Relaxed crystal structures

Ti2N (P42/mnm), relaxed in PBEsol:
{"group": "P4_2/mnm", "cell": {"a": 4.902, "c": 3.003}, "sites": [["Ti", "4f", 0.297, 0.297, 0], ["N", "2a", 0, 0, 0]]}
